Relaxed surfaces of Be3ZnTe4 (I-42m)

Miller indices refer to the conventional cell with roughly a = 5.7 Å, c = 11.5 Å. A slab's termination, or an adsorbate's site, needn't be the most stable one. Unless it was free, the lattice is the bulk crystal's, which may come from another functional.

A (110) slab (9 Be, 12 Te and 3 Zn atoms), relaxed in r2SCAN+rVV10 with the first 8 atoms held:
24
Lattice="7.0327 0 0 -2.3272 6.6365 0 0 0 24.5329" pbc="T T F"
Be 0 0 11.198
Te 2.332 0.712 11.198
Zn 2.353 3.318 11.198
Te 4.805 4.2 11.198
Te 5.817 0.862 13.128
Be 3.516 0 13.232
Be -1.164 3.318 13.232
Te 1.137 4.18 13.335
Te 2.565 0.821 6.998
Te 4.779 3.944 6.998
Be 2.678 3.088 7.628
Zn -2.002 6.406 7.596
Te 1.128 4.187 9.042
Be 3.497 0.015 9.118
Be 5.848 3.332 9.118
Te 5.793 0.879 9.285
Te 2.419 0.888 15.24
Te 4.668 4.06 15.24
Be 2.333 3.332 15.329
Zn 6.973 0.043 15.357
Be -0.866 3.08 16.812
Be 1.512 6.435 16.812
Te 1.227 4.116 17.378
Te 5.84 0.846 17.591

A (102) slab (18 Be, 24 Te and 6 Zn atoms), relaxed in r2SCAN+rVV10:
48
Lattice="5.7526 0 0 0 16.2488 0 0 0 24.5987" pbc="T T F"
Te 4.149 4.083 6.93
Te 4.46 0.139 7.056
Te 4.388 12.041 7.074
Te 4.34 8.087 7.16
Be 3.197 2.049 7.704
Be 3.179 6.099 7.713
Be 3.198 10.092 7.746
Zn 3.214 14.235 7.671
Zn 5.615 4.062 9.112
Be 5.686 8.111 9.21
Te 1.293 10.148 9.174
Be 5.655 12.165 9.166
Be 5.656 16.24 9.191
Te 1.406 1.944 9.279
Te 1.421 6.165 9.29
Te 1.264 14.195 9.344
Te 4.323 12.261 11.247
Te 4.154 16.247 11.168
Be 2.791 2.027 11.306
Te 4.179 4.034 11.331
Be 2.806 6.068 11.332
Te 4.316 8.015 11.276
Zn 2.799 10.141 11.323
Be 2.791 14.196 11.299
Te 1.44 2.102 13.322
Be 5.682 4.049 13.267
Te 1.303 6.083 13.268
Be 5.667 8.089 13.293
Be 5.667 12.17 13.3
Zn 5.675 16.224 13.275
Te 1.278 10.119 13.431
Te 1.446 14.105 13.351
Te 4.297 3.952 15.309
Te 4.282 8.173 15.319
Te 4.14 12.17 15.255
Be 2.81 2.006 15.389
Be 2.78 10.126 15.408
Be 2.778 14.2 15.433
Te 4.17 16.218 15.424
Zn 2.739 6.055 15.487
Be 0.322 0.025 16.852
Be 0.303 4.018 16.886
Be 0.321 8.067 16.894
Zn 0.338 12.13 16.927
Te 1.464 2.03 17.439
Te 1.584 9.978 17.543
Te 1.511 14.325 17.524
Te 1.273 6.033 17.669
